Relaxed structures: P4/mmm TiAlN2(001) [rock salt (100)] on P42/mnm RuO2(110)

9 cells of TiAlN2(001) on 4 of RuO2(110), with [010] along [1-12]; the film is strained by +1.9% and +0.3% in the plane and −0.5% along its normal. The learned potential PET-MAD placed the film on the substrate, for up to three pairs of terminations. DFT then relaxed up to 6 Å on each side of the interface, with the rest of the substrate held and the rest of the film rigid, and the same atoms of each slab alone.

The interface (27 Al, 54 N, 64 O, 32 Ru and 27 Ti atoms), relaxed in r2SCAN+rVV10:
204
Lattice="6.2205 6.3195 0 -6.2205 6.3195 0 0 0 38.4" pbc="T T F"
O -0.004 0.005 7.067
O -3.115 6.324 7.067
O -0.004 6.324 7.067
O 3.106 6.324 7.067
O -1.554 1.961 8.191
O 1.556 1.961 8.191
O -1.553 4.363 8.19
O 1.558 4.363 8.19
Ru -4.668 6.321 8.159
Ru -1.557 6.321 8.159
Ru 1.553 6.32 8.159
Ru 4.663 6.321 8.159
O -1.554 8.28 8.191
O 1.556 8.28 8.191
O -1.553 10.682 8.19
O 1.558 10.682 8.19
Ru -3.108 3.162 8.336
Ru 0.002 3.162 8.336
Ru 3.112 3.162 8.336
Ru 0.002 9.482 8.336
O 0.002 0.001 9.449
O -3.109 6.321 9.449
O 0.002 6.321 9.449
O 3.112 6.321 9.449
O -0.001 3.159 10.205
O 3.109 3.159 10.205
O -0.001 9.479 10.205
O 3.109 9.479 10.205
Ru 0.001 0.002 11.389
Ru -1.555 3.16 11.419
Ru 1.555 3.16 11.419
O -4.664 5.1 11.405
O -1.553 5.1 11.405
O 1.557 5.1 11.405
O 4.667 5.1 11.405
Ru -3.109 6.322 11.389
Ru 0.001 6.322 11.389
Ru 3.112 6.322 11.389
O -4.664 7.54 11.404
O -1.554 7.54 11.404
O 1.556 7.54 11.404
O 4.667 7.54 11.404
Ru -1.555 9.48 11.419
Ru 1.555 9.48 11.419
O -3.11 3.16 12.639
O 0 3.16 12.639
O 3.11 3.16 12.639
O 0 9.479 12.639
O 0 0 13.339
O -3.11 6.319 13.339
O 0 6.319 13.339
O 3.11 6.319 13.339
Ru -0.002 3.155 14.545
O -1.562 8.247 14.545
Ru -0.008 9.476 14.548
Ru 3.111 9.475 14.544
O -1.554 1.935 14.555
O 1.551 1.933 14.554
O -1.56 4.384 14.566
O 1.56 4.383 14.589
Ru -4.671 6.327 14.605
Ru -1.573 6.32 14.586
Ru 1.563 6.327 14.571
Ru 4.683 6.322 14.61
O 1.557 8.255 14.551
Ru -3.11 9.473 14.557
O -1.556 10.703 14.596
O 1.55 10.702 14.588
O 0.005 0.036 15.819
O -3.126 6.32 15.826
O 0.001 6.341 15.781
O 3.14 6.33 15.792
O -0.018 3.108 16.47
O -3.086 9.331 16.496
O -0.054 9.366 16.477
O 3.141 9.443 16.464
Ru 1.54 3.142 17.623
O 1.705 5.024 17.587
O -1.527 5.069 17.638
Ru 1.542 9.419 17.602
Ru -1.542 3.213 17.675
O -4.814 5.009 17.709
Ru 0.146 6.208 17.656
Ru 3.246 6.245 17.728
O 1.692 7.473 17.715
Ru -1.551 9.271 17.695
Ru -3.17 6.18 17.758
Ru 5.948 6.177 17.908
O -4.837 7.455 18.029
O -1.48 7.358 18.152
O 4.508 4.821 18.506
O 4.525 7.59 18.651
O 0.098 9.181 18.902
O -3.213 3.404 19.003
O 0.057 3.437 18.976
O -3.218 9.144 19.099
Al -4.298 7.801 19.732
N -3.107 6.4 20.026
Al -1.404 7.123 20.045
Al 3.813 8.509 20.087
Al 3.782 4.016 20.225
Al -3.432 4.648 20.318
Al 0.073 4.257 20.524
Al -0.134 12.316 20.499
Al 0.551 9.045 20.565
N 0.096 6.154 20.803
N 0.534 1.403 20.973
N -1.775 3.758 21.029
N 2.024 4.276 21.025
N 4.262 5.799 21.028
Al 2.098 6.193 21.022
N 2.207 8.073 20.992
N -1.37 8.796 21.004
N 0.966 10.832 21.062
Ti 0.272 1.808 22.755
Ti -1.83 3.969 22.903
Ti 2.223 4.007 22.891
Ti 4.38 6.091 22.923
Ti -1.801 8.404 22.85
Ti 0.099 6.209 22.967
Ti 2.323 8.284 22.981
Ti 0.327 10.441 22.998
N 2.264 6.153 23.118
N -1.828 1.878 23.194
N 0.21 4.019 23.163
Ti -3.868 6.151 23.159
N -1.848 6.177 23.166
N -3.879 8.266 23.172
N 0.259 8.288 23.197
N -3.843 4.026 23.283
N -5.989 6.144 23.267
N -1.841 10.378 23.26
Al -1.805 1.909 25.139
Al 0.223 4.003 25.128
Al 2.294 6.139 25.119
Al -3.906 8.299 25.139
N 0.252 1.925 25.227
Al -3.865 4.004 25.202
N -1.812 4.031 25.23
N 2.285 4.055 25.206
N 4.361 6.139 25.224
Al -6.011 6.171 25.188
N -3.879 6.165 25.192
Al -1.805 6.17 25.161
N 0.232 6.154 25.179
N 2.316 8.228 25.212
N -1.823 8.268 25.219
Al 0.233 8.276 25.155
Al -1.846 10.365 25.171
N 0.267 10.373 25.213
N -1.829 1.935 27.272
Ti 0.244 1.935 27.272
N -3.903 4.042 27.272
Ti -1.829 4.042 27.272
N 0.244 4.042 27.272
Ti 2.318 4.042 27.272
N -5.976 6.148 27.272
Ti -3.903 6.148 27.272
N -1.829 6.148 27.272
Ti 0.244 6.148 27.272
N 2.318 6.148 27.272
Ti 4.391 6.148 27.272
N -3.903 8.255 27.272
Ti -1.829 8.255 27.272
N 0.244 8.255 27.272
Ti 2.318 8.255 27.272
N -1.829 10.361 27.272
Ti 0.244 10.361 27.272
Al -1.829 1.935 29.338
N 0.243 1.935 29.337
Al -3.903 4.042 29.338
N -1.83 4.041 29.337
Al 0.244 4.042 29.338
N 2.317 4.041 29.337
Al -5.976 6.149 29.338
N -3.904 6.148 29.337
Al -1.829 6.149 29.338
N 0.243 6.148 29.337
Al 2.318 6.149 29.338
N 4.39 6.148 29.337
Al -3.903 8.255 29.338
N -1.83 8.254 29.337
Al 0.244 8.255 29.338
N 2.317 8.254 29.337
Al -1.829 10.361 29.338
N 0.243 10.361 29.337
Ti 0.239 1.933 31.33
Ti -1.834 4.039 31.33
Ti 2.313 4.039 31.33
Ti -3.907 6.146 31.33
Ti 0.239 6.146 31.33
Ti 4.386 6.146 31.33
Ti -1.834 8.252 31.33
Ti 2.313 8.252 31.33
Ti 0.239 10.359 31.33
N -1.833 1.934 31.372
N -3.907 4.04 31.372
N 0.24 4.04 31.372
N -5.98 6.147 31.372
N -1.833 6.147 31.372
N 2.313 6.147 31.372
N -3.907 8.253 31.372
N 0.24 8.253 31.372
N -1.833 10.36 31.372

The strained slab of P4/mmm TiAlN2(001) [rock salt (100)] alone (27 Al, 54 N and 27 Ti atoms), relaxed in r2SCAN+rVV10:
108
Lattice="6.2205 6.3195 0 -6.2205 6.3195 0 0 0 24" pbc="T T F"
N 0.237 1.94 6.775
N -1.836 4.047 6.775
N 2.311 4.047 6.775
N -3.91 6.153 6.775
N 0.237 6.153 6.775
N 4.384 6.153 6.775
N -1.836 8.26 6.775
N 2.311 8.26 6.775
N 0.237 10.366 6.775
Al -1.836 1.941 6.886
Al -3.909 4.047 6.886
Al 0.238 4.047 6.886
Al -5.983 6.154 6.886
Al -1.836 6.154 6.886
Al 2.311 6.154 6.886
Al -3.91 8.26 6.886
Al 0.238 8.26 6.886
Al -1.836 10.367 6.886
N -1.835 1.94 8.925
Ti 0.238 1.94 8.917
N -3.909 4.047 8.925
Ti -1.835 4.047 8.917
N 0.238 4.047 8.925
Ti 2.311 4.047 8.917
N -5.982 6.154 8.925
Ti -3.909 6.154 8.917
N -1.835 6.153 8.925
Ti 0.238 6.153 8.917
N 2.312 6.154 8.925
Ti 4.385 6.154 8.917
N -3.909 8.26 8.925
Ti -1.835 8.26 8.917
N 0.238 8.26 8.925
Ti 2.311 8.26 8.917
N -1.835 10.367 8.925
Ti 0.238 10.367 8.917
Al -1.835 1.94 11.002
N 0.238 1.94 11.012
Al -3.909 4.047 11.002
N -1.835 4.047 11.012
Al 0.238 4.047 11.002
N 2.312 4.047 11.012
Al -5.982 6.154 11.002
N -3.909 6.153 11.012
Al -1.835 6.154 11.002
N 0.238 6.153 11.012
Al 2.312 6.153 11.002
N 4.385 6.153 11.012
Al -3.909 8.26 11.002
N -1.835 8.26 11.012
Al 0.238 8.26 11.002
N 2.312 8.26 11.012
Al -1.835 10.366 11.002
N 0.238 10.366 11.012
N -1.835 1.94 13.087
Ti 0.239 1.94 13.087
N -3.908 4.047 13.087
Ti -1.835 4.047 13.087
N 0.239 4.047 13.087
Ti 2.312 4.047 13.087
N -5.982 6.153 13.087
Ti -3.908 6.153 13.087
N -1.835 6.153 13.087
Ti 0.239 6.153 13.087
N 2.312 6.153 13.087
Ti 4.386 6.153 13.087
N -3.908 8.26 13.087
Ti -1.835 8.26 13.087
N 0.239 8.26 13.087
Ti 2.312 8.26 13.087
N -1.835 10.366 13.087
Ti 0.239 10.366 13.087
Al -1.835 1.941 15.152
N 0.238 1.94 15.152
Al -3.908 4.047 15.152
N -1.836 4.046 15.152
Al 0.239 4.047 15.152
N 2.311 4.046 15.152
Al -5.982 6.154 15.152
N -3.909 6.153 15.152
Al -1.835 6.154 15.152
N 0.238 6.153 15.152
Al 2.312 6.154 15.152
N 4.385 6.153 15.152
Al -3.908 8.26 15.152
N -1.836 8.259 15.152
Al 0.239 8.26 15.152
N 2.311 8.259 15.152
Al -1.835 10.367 15.152
N 0.238 10.366 15.152
Ti 0.234 1.938 17.145
Ti -1.84 4.044 17.145
Ti 2.307 4.044 17.145
Ti -3.913 6.151 17.145
Ti 0.234 6.151 17.145
Ti 4.381 6.151 17.145
Ti -1.84 8.257 17.145
Ti 2.307 8.257 17.145
Ti 0.234 10.364 17.145
N -1.839 1.939 17.186
N -3.913 4.045 17.186
N 0.234 4.045 17.186
N -5.986 6.152 17.186
N -1.839 6.152 17.186
N 2.308 6.152 17.186
N -3.913 8.258 17.186
N 0.234 8.258 17.186
N -1.839 10.365 17.186

The interface (27 Al, 54 N, 64 O, 32 Ru and 27 Ti atoms), relaxed in r2SCAN+rVV10:
204
Lattice="6.2205 6.3195 0 -6.2205 6.3195 0 0 0 38.4" pbc="T T F"
O -0.004 0.005 7.143
O -3.115 6.324 7.143
O -0.004 6.324 7.143
O 3.106 6.324 7.143
Ru -4.668 6.321 8.235
Ru -1.557 6.321 8.235
Ru 1.553 6.32 8.235
Ru 4.663 6.321 8.235
O -1.554 1.961 8.267
O 1.556 1.961 8.267
O -1.553 4.363 8.266
O 1.558 4.363 8.266
O -1.554 8.28 8.267
O 1.556 8.28 8.267
O -1.553 10.682 8.266
O 1.558 10.682 8.266
Ru -3.108 3.162 8.412
Ru 0.002 3.162 8.412
Ru 3.112 3.162 8.412
Ru 0.002 9.482 8.412
O 0.002 0.001 9.525
O -3.109 6.321 9.525
O 0.002 6.321 9.525
O 3.112 6.321 9.525
O -0.001 3.159 10.281
O 3.109 3.159 10.281
O -0.001 9.479 10.281
O 3.109 9.479 10.281
Ru 0.001 0.002 11.465
Ru -1.555 3.16 11.495
Ru 1.555 3.16 11.495
O -4.664 5.1 11.481
O -1.553 5.1 11.481
O 1.557 5.1 11.481
O 4.667 5.1 11.481
Ru -3.109 6.322 11.465
Ru 0.001 6.322 11.465
Ru 3.112 6.322 11.465
O -4.664 7.54 11.48
O -1.554 7.54 11.48
O 1.556 7.54 11.48
O 4.667 7.54 11.48
Ru -1.555 9.48 11.495
Ru 1.555 9.48 11.495
O -3.11 3.16 12.714
O 0 3.16 12.714
O 3.11 3.16 12.714
O 0 9.479 12.714
O 0 0 13.415
O -3.11 6.319 13.415
O 0 6.319 13.415
O 3.11 6.319 13.415
O -1.557 1.933 14.649
O 1.554 1.937 14.641
Ru -0.001 3.159 14.633
Ru 3.11 3.167 14.623
O -1.554 4.382 14.638
O 1.556 4.386 14.649
Ru -4.677 6.319 14.64
Ru -1.544 6.319 14.639
O -1.554 8.257 14.638
O 1.556 8.254 14.649
Ru -0.001 9.48 14.633
Ru 3.11 9.471 14.623
O -1.558 10.705 14.649
O 1.554 10.702 14.64
Ru 1.593 6.319 14.697
Ru 4.627 6.319 14.7
O -3.11 6.319 15.825
O 0.007 6.318 15.875
O 3.111 6.32 15.894
O 6.213 6.32 15.879
O 0 3.159 16.563
O 3.11 3.196 16.555
O 3.11 9.443 16.555
O 0 9.478 16.563
Ru 1.56 3.069 17.74
Ru -1.561 3.25 17.74
O -4.709 5.143 17.716
O -1.509 5.142 17.714
Ru -3.109 6.32 17.704
O -4.709 7.497 17.715
O -1.509 7.498 17.714
Ru -1.561 9.39 17.74
Ru 1.56 9.571 17.74
Ru 0.078 6.32 17.767
Ru 6.143 6.32 17.779
O 1.522 5.013 18.491
O 4.693 5.015 18.488
Ru 3.107 6.32 18.52
O 1.522 7.626 18.491
O 4.693 7.625 18.488
O -0.001 3.158 19.006
O -3.11 3.668 18.978
O -3.111 8.971 18.978
O -0.001 9.481 19.006
Ti -0.99 2.078 20.339
Ti 0.991 4.232 20.339
Ti 0.99 8.406 20.339
Ti -0.99 10.561 20.339
Ti -3.106 4.141 20.707
Ti 3.109 6.32 20.677
Ti -3.105 8.498 20.707
Ti -5.15 6.32 20.898
N -3.108 6.319 20.882
Ti -1.062 6.318 20.918
N 0.989 6.319 20.927
N 5.233 6.32 20.924
N 1.046 2.075 20.966
N -1.041 4.244 20.969
N 3.113 4.241 20.998
N -1.041 8.395 20.968
N 3.112 8.398 20.997
N 1.046 10.564 20.967
Al 1.017 2.173 22.873
Al -1.012 4.144 22.877
Al 3.112 4.243 22.87
N -5.164 6.32 22.943
Al -3.111 6.319 22.928
N -1.055 6.32 22.944
Al 1.062 6.319 22.867
Al 5.166 6.319 22.864
Al 3.112 8.397 22.869
Al -1.012 8.496 22.875
Al 1.017 10.467 22.875
N -1.023 2.099 22.991
N -3.108 4.216 22.983
N 1.027 4.218 22.991
N 3.112 6.32 23.015
N -3.108 8.422 22.982
N 1.027 8.421 22.991
N -1.023 10.539 22.991
Ti -1.033 2.127 25.018
Ti -3.108 4.178 25.011
Ti 1.038 4.188 25.019
Ti -5.18 6.323 25.025
Ti -1.036 6.323 25.025
Ti 3.112 6.323 25.03
Ti 1.038 8.448 25.018
Ti -3.108 8.457 25.01
Ti -1.033 10.508 25.019
N 1.039 2.094 25.061
N -1.036 4.227 25.06
N 3.112 4.23 25.066
N -3.109 6.318 25.051
N 1.036 6.318 25.063
N 5.188 6.318 25.064
N -1.036 8.414 25.06
N 3.112 8.411 25.066
N 1.039 10.547 25.061
N -1.035 2.107 27.113
Al 1.039 2.107 27.113
N -3.108 4.213 27.113
Al -1.035 4.213 27.113
N 1.039 4.213 27.113
Al 3.112 4.213 27.113
N -5.182 6.319 27.113
Al -3.108 6.319 27.113
N -1.035 6.319 27.113
Al 1.039 6.319 27.113
N 3.112 6.319 27.113
Al 5.186 6.319 27.113
N -3.108 8.426 27.113
Al -1.035 8.426 27.113
N 1.039 8.426 27.113
Al 3.112 8.426 27.113
N -1.035 10.533 27.113
Al 1.039 10.533 27.113
Ti -1.035 2.105 29.182
N 1.038 2.106 29.174
Ti -3.109 4.212 29.182
N -1.035 4.212 29.174
Ti 1.038 4.212 29.182
N 3.112 4.212 29.174
Ti -5.182 6.318 29.182
N -3.109 6.319 29.174
Ti -1.035 6.318 29.182
N 1.038 6.319 29.174
Ti 3.112 6.318 29.182
N 5.185 6.319 29.174
Ti -3.109 8.425 29.182
N -1.035 8.425 29.174
Ti 1.038 8.425 29.182
N 3.112 8.425 29.174
Ti -1.035 10.531 29.182
N 1.038 10.532 29.174
Al 1.04 2.109 31.235
Al -1.034 4.215 31.235
Al 3.113 4.215 31.235
Al -3.107 6.322 31.235
Al 1.04 6.322 31.235
Al 5.187 6.322 31.235
Al -1.034 8.428 31.235
Al 3.113 8.428 31.235
Al 1.04 10.535 31.235
N -1.039 2.106 31.323
N -3.113 4.213 31.323
N 1.034 4.213 31.323
N -5.186 6.319 31.323
N -1.039 6.319 31.323
N 3.108 6.319 31.323
N -3.113 8.425 31.323
N 1.034 8.425 31.323
N -1.039 10.532 31.323

The strained slab of P4/mmm TiAlN2(001) [rock salt (100)] alone (27 Al, 54 N and 27 Ti atoms), relaxed in r2SCAN+rVV10:
108
Lattice="6.2205 6.3195 0 -6.2205 6.3195 0 0 0 24" pbc="T T F"
Ti -0.987 2.109 6.798
N 1.087 2.109 6.767
Ti -3.06 4.215 6.798
N -0.987 4.215 6.767
Ti 1.087 4.215 6.798
N 3.16 4.215 6.767
Ti -5.134 6.322 6.798
N -3.06 6.322 6.768
Ti -0.987 6.322 6.798
N 1.087 6.322 6.767
Ti 3.16 6.322 6.798
N 5.234 6.322 6.767
Ti -3.06 8.428 6.798
N -0.987 8.428 6.767
Ti 1.087 8.428 6.798
N 3.16 8.428 6.767
Ti -0.987 10.535 6.798
N 1.087 10.535 6.767
N -0.987 2.109 8.822
Al 1.087 2.109 8.835
N -3.06 4.215 8.822
Al -0.987 4.215 8.835
N 1.087 4.216 8.822
Al 3.16 4.215 8.835
N -5.134 6.322 8.822
Al -3.061 6.322 8.835
N -0.987 6.322 8.822
Al 1.086 6.322 8.835
N 3.16 6.322 8.822
Al 5.233 6.322 8.835
N -3.061 8.428 8.822
Al -0.987 8.429 8.835
N 1.086 8.429 8.822
Al 3.16 8.428 8.835
N -0.987 10.535 8.822
Al 1.087 10.535 8.835
Ti -0.987 2.109 10.909
N 1.087 2.109 10.903
Ti -3.06 4.216 10.909
N -0.987 4.215 10.903
Ti 1.087 4.216 10.909
N 3.16 4.215 10.903
Ti -5.134 6.322 10.909
N -3.06 6.322 10.903
Ti -0.987 6.322 10.909
N 1.087 6.322 10.903
Ti 3.16 6.322 10.909
N 5.234 6.322 10.903
Ti -3.06 8.428 10.909
N -0.987 8.429 10.903
Ti 1.087 8.428 10.909
N 3.16 8.429 10.903
Ti -0.987 10.535 10.909
N 1.087 10.535 10.903
N -0.987 2.109 12.98
Al 1.087 2.109 12.98
N -3.06 4.215 12.98
Al -0.987 4.215 12.98
N 1.087 4.215 12.98
Al 3.16 4.215 12.98
N -5.134 6.322 12.98
Al -3.06 6.322 12.98
N -0.987 6.322 12.98
Al 1.087 6.322 12.98
N 3.16 6.322 12.98
Al 5.234 6.322 12.98
N -3.06 8.428 12.98
Al -0.987 8.428 12.98
N 1.087 8.428 12.98
Al 3.16 8.428 12.98
N -0.987 10.535 12.98
Al 1.087 10.535 12.98
Ti -0.987 2.108 15.049
N 1.086 2.108 15.04
Ti -3.061 4.214 15.049
N -0.987 4.215 15.04
Ti 1.086 4.214 15.049
N 3.16 4.215 15.04
Ti -5.134 6.321 15.049
N -3.061 6.321 15.04
Ti -0.987 6.321 15.049
N 1.086 6.321 15.04
Ti 3.16 6.321 15.049
N 5.233 6.321 15.04
Ti -3.061 8.427 15.049
N -0.987 8.428 15.04
Ti 1.086 8.427 15.049
N 3.16 8.428 15.04
Ti -0.987 10.534 15.049
N 1.086 10.534 15.04
Al 1.088 2.111 17.102
Al -0.986 4.218 17.102
Al 3.161 4.218 17.102
Al -3.059 6.324 17.102
Al 1.088 6.324 17.102
Al 5.235 6.324 17.102
Al -0.986 8.431 17.102
Al 3.161 8.431 17.102
Al 1.088 10.537 17.102
N -0.991 2.108 17.189
N -3.065 4.215 17.189
N 1.082 4.215 17.189
N -5.138 6.321 17.189
N -0.991 6.321 17.189
N 3.156 6.322 17.189
N -3.065 8.428 17.189
N 1.082 8.428 17.189
N -0.991 10.534 17.189
